Relaxed surfaces of Sc2O3 (Pna21)

Miller indices refer to the conventional cell with roughly a = 5.4 Å, b = 9.3 Å, c = 9.9 Å. A slab's termination, or an adsorbate's site, needn't be the most stable one. Unless it was free, the lattice is the bulk crystal's, which may come from another functional.

A (201) slab (96 O and 64 Sc atoms), relaxed in r2SCAN with the first 58 atoms held:
160
Lattice="9.1733 0 0 0 20.6009 0 0 0 25.3297" pbc="T T F"
O 4.741 8.203 11.152
O 9.019 18.503 11.152
Sc 1.475 1.744 11.266
Sc 4.893 1.662 11.267
Sc 3.175 4.549 11.345
O 7.596 8.118 11.312
Sc 3.112 12.045 11.266
Sc 8.867 11.962 11.267
Sc 1.411 14.85 11.345
O 6.164 18.418 11.312
O 1.609 8.216 11.514
O 2.978 18.516 11.514
Sc 7.871 3.613 11.702
Sc 5.889 13.913 11.702
Sc 0.307 6.651 11.86
Sc 6.061 6.721 11.903
Sc 4.28 16.951 11.86
Sc 7.698 17.021 11.903
O 6.196 2.836 12.359
O 1.52 5.154 12.384
O 7.7 5.468 12.437
O 7.564 13.136 12.359
O 3.066 15.455 12.384
O 6.06 15.768 12.437
O 3.01 2.649 12.482
O 4.512 5.551 12.476
Sc 3.284 8.553 12.473
O 1.577 12.95 12.482
O 0.075 15.852 12.476
Sc 1.303 18.854 12.473
O 0.154 2.641 12.664
O 6.107 10.228 12.666
O 4.433 12.942 12.664
O 7.653 20.528 12.666
O 1.473 0.225 12.779
O 4.661 0.316 12.787
O 3.113 10.525 12.779
O 9.099 10.617 12.787
Sc 7.762 9.18 13.255
Sc 5.998 19.481 13.255
O 9.019 7.494 13.76
O 4.741 17.794 13.76
Sc 3.112 1.035 13.874
Sc 8.867 0.953 13.875
O 6.164 7.409 13.92
Sc 1.475 11.336 13.874
Sc 4.893 11.253 13.875
O 7.596 17.709 13.92
Sc 1.411 3.84 13.953
Sc 3.175 14.141 13.953
O 2.978 7.507 14.121
O 1.609 17.807 14.121
Sc 5.889 2.904 14.31
Sc 7.871 13.204 14.31
Sc 4.28 5.942 14.468
Sc 7.698 6.012 14.511
Sc 0.307 16.242 14.468
Sc 6.061 16.312 14.511
O 7.59 1.349 7.46
O 6.17 11.649 7.46
O 1.371 3.303 7.783
O 3.216 13.603 7.783
O 4.91 2.514 7.873
O 8.85 12.814 7.873
Sc 5.921 0.687 8.136
Sc 7.839 10.987 8.136
Sc 8.862 2.235 8.531
O 8.845 9.135 8.541
Sc 4.898 12.536 8.531
O 4.915 19.435 8.541
O 2.871 8.575 8.712
O 1.716 18.876 8.712
Sc 3.111 2.607 8.751
Sc 1.476 12.908 8.751
O 6.019 8.745 8.925
O 7.741 19.046 8.925
Sc 5.882 4.088 9.032
Sc 1.337 5.033 8.971
Sc 7.878 14.389 9.032
Sc 3.25 15.333 8.971
Sc 4.372 7.505 9.261
Sc 7.653 7.652 9.325
Sc 0.215 17.806 9.261
Sc 6.107 17.953 9.325
O 3.125 5.666 9.448
O 1.462 15.966 9.448
O 7.708 3.579 9.615
O 6.074 6.068 9.59
O 6.052 13.879 9.615
O 7.686 16.369 9.59
Sc 1.361 9.163 9.667
Sc 3.225 19.463 9.667
O 0.081 6.362 9.764
O 4.506 16.662 9.764
O 3.112 0.974 9.97
O 1.474 11.274 9.97
O 6.245 0.844 10.077
O 0.028 1.021 10.086
O 7.515 11.144 10.077
O 4.559 11.322 10.086
O 4.485 3.409 10.209
O 1.704 3.48 10.22
O 0.101 13.71 10.209
O 2.882 13.78 10.22
Sc 5.939 9.941 10.64
Sc 7.821 20.241 10.64
O 7.523 2.078 15.008
O 0.047 4.824 15.039
O 6.011 4.77 14.986
O 6.237 12.379 15.008
O 4.539 15.124 15.039
O 7.749 15.07 14.986
O 1.584 1.988 15.065
Sc 1.298 7.857 15.105
O 3.003 12.289 15.065
Sc 3.289 18.157 15.105
O 4.404 2.007 15.237
O 2.954 4.67 15.188
O 0.183 12.307 15.237
O 1.633 14.97 15.188
O 7.674 9.413 15.283
O 1.482 9.789 15.295
O 4.647 9.779 15.296
O 6.086 19.713 15.283
O 3.104 20.089 15.295
O 9.112 20.079 15.296
Sc 6.003 8.388 15.74
Sc 7.757 18.689 15.74
O 7.479 6.619 16.429
O 4.67 6.778 16.417
O 6.281 16.92 16.429
O 9.09 17.078 16.417
Sc 1.416 0.409 16.505
Sc 4.823 0.381 16.487
Sc 3.171 10.71 16.505
Sc 8.937 10.682 16.487
Sc 3.06 2.955 16.74
Sc 1.527 13.255 16.74
O 1.358 6.899 16.846
O 3.229 17.199 16.846
Sc 0.016 5.239 17.006
Sc 6.055 5.178 17.009
Sc 4.571 15.54 17.006
Sc 7.704 15.478 17.009
Sc 7.725 2.049 17.121
Sc 6.035 12.349 17.121
Sc 2.98 5.741 17.15
Sc 1.606 16.041 17.15
O 3.116 1.115 17.41
O 1.471 11.415 17.41
O 1.664 4.271 17.528
O 2.922 14.572 17.528
O 6.187 1.027 17.602
O 7.624 4.077 17.56
O 4.369 4.291 17.574
O 7.573 11.327 17.602
O 6.135 14.378 17.56
O 0.218 14.591 17.574
O 0.137 1.142 17.661
O 4.45 11.443 17.661

A (120) slab (72 O and 48 Sc atoms), relaxed in r2SCAN with the first 58 atoms held:
120
Lattice="9.9396 0 0 0 14.1777 0 0 0 27.6332" pbc="T T F"
O 1.935 4.817 11.496
O 9.166 0.186 11.567
O 6.995 9.617 11.584
Sc 5.731 4.918 11.663
Sc 9.891 4.877 11.771
O 4.236 3.396 12.02
O 1.935 7.939 11.994
Sc 9.891 8.219 12.008
O 9.206 3.032 12.116
Sc 5.731 8.12 12.067
Sc 4.921 12.386 12.128
Sc 0.762 12.486 12.069
O 6.904 12.667 12.142
Sc 4.921 1.552 12.365
Sc 0.762 1.51 12.473
O 6.904 1.611 12.64
O 4.196 6.242 12.569
O 2.025 10.989 12.552
O 9.313 6.497 12.744
Sc 7.894 10.854 12.938
O 6.995 4.685 13.218
O 4.196 9.23 13.226
O 1.618 13.974 13.189
Sc 7.973 14.085 13.343
Sc 2.924 4.327 13.415
O 9.313 9.443 13.449
O 9.206 12.381 13.629
O 1.618 2.857 13.759
Sc 7.973 3.027 13.843
Sc 3.004 7.523 13.79
O 6.588 7.693 13.874
O 4.236 12.346 14.004
O 4.344 1.106 14.185
Sc 7.894 6.222 14.219
Sc 3.004 10.642 14.29
O 9.166 1.32 14.408
O 2.025 5.864 14.415
O 6.588 10.753 14.444
Sc 2.924 13.873 14.696
O 4.344 4.052 14.89
O 1.935 8.939 14.993
O 9.166 4.307 15.064
O 6.995 13.738 15.081
Sc 5.731 9.039 15.16
Sc 9.891 8.998 15.268
O 4.236 7.517 15.518
O 1.935 12.06 15.492
Sc 9.891 12.341 15.505
Sc 4.921 2.33 15.625
Sc 0.762 2.429 15.566
O 6.904 2.61 15.639
O 9.206 7.153 15.613
Sc 5.731 12.241 15.564
Sc 4.921 5.673 15.863
O 2.025 0.933 16.05
Sc 0.762 5.631 15.97
O 6.904 5.732 16.137
O 4.196 10.363 16.066
O 5.92 2.695 7.529
O 4.621 9.807 7.999
O 6.369 6.121 8.292
Sc 5.551 1.048 8.483
Sc 5.743 4.266 8.628
Sc 5.306 8.09 8.574
O 4.378 13.487 8.568
O 7.095 8.612 8.824
Sc 5.019 11.528 8.813
O 6.985 11.701 9.221
Sc 7.939 6.771 9.547
O 4.167 1.952 9.557
O 7.166 0.642 9.654
O 4.102 5.05 9.795
Sc 8.015 9.976 9.916
Sc 2.957 0.086 9.974
O 9.256 5.364 10.045
O 9.283 8.376 10.187
Sc 3.025 3.311 10.394
O 6.637 3.605 10.366
O 4.194 8.144 10.424
O 1.646 12.96 10.372
Sc 7.956 13.02 10.396
O 4.339 11.118 10.706
O 1.831 1.77 10.82
Sc 7.864 2.082 10.827
Sc 3.089 6.45 10.884
O 6.593 6.633 11.069
O 9.075 11.42 11.054
Sc 3.115 9.725 11.376
O 4.312 14.095 11.49
O 9.282 10.632 16.143
Sc 8.085 0.825 16.257
O 1.623 3.916 16.564
O 4.105 13.307 16.58
Sc 8.059 4.1 16.749
Sc 2.894 8.467 16.807
O 6.801 8.779 16.813
O 9.309 13.609 16.927
O 9.164 2.406 17.209
Sc 7.995 7.238 17.24
Sc 2.986 11.707 17.237
O 1.667 6.945 17.267
O 6.616 11.768 17.261
O 4.314 2.173 17.446
O 4.286 5.186 17.589
Sc 3.046 0.574 17.717
Sc 7.927 10.463 17.659
O 9.072 5.499 17.838
O 2.197 9.907 17.979
Sc 2.969 3.778 18.086
O 9.137 8.598 18.076
O 2.015 13.026 18.412
O 2.125 1.938 18.81
Sc 0.049 13.199 18.82
Sc 0.773 6.283 19.005
Sc 0.337 2.459 19.059
O 9.348 11.24 19.065
Sc 0.581 9.502 19.151
O 1.399 4.429 19.341
O 9.591 0.743 19.635
O 0.95 7.854 20.104
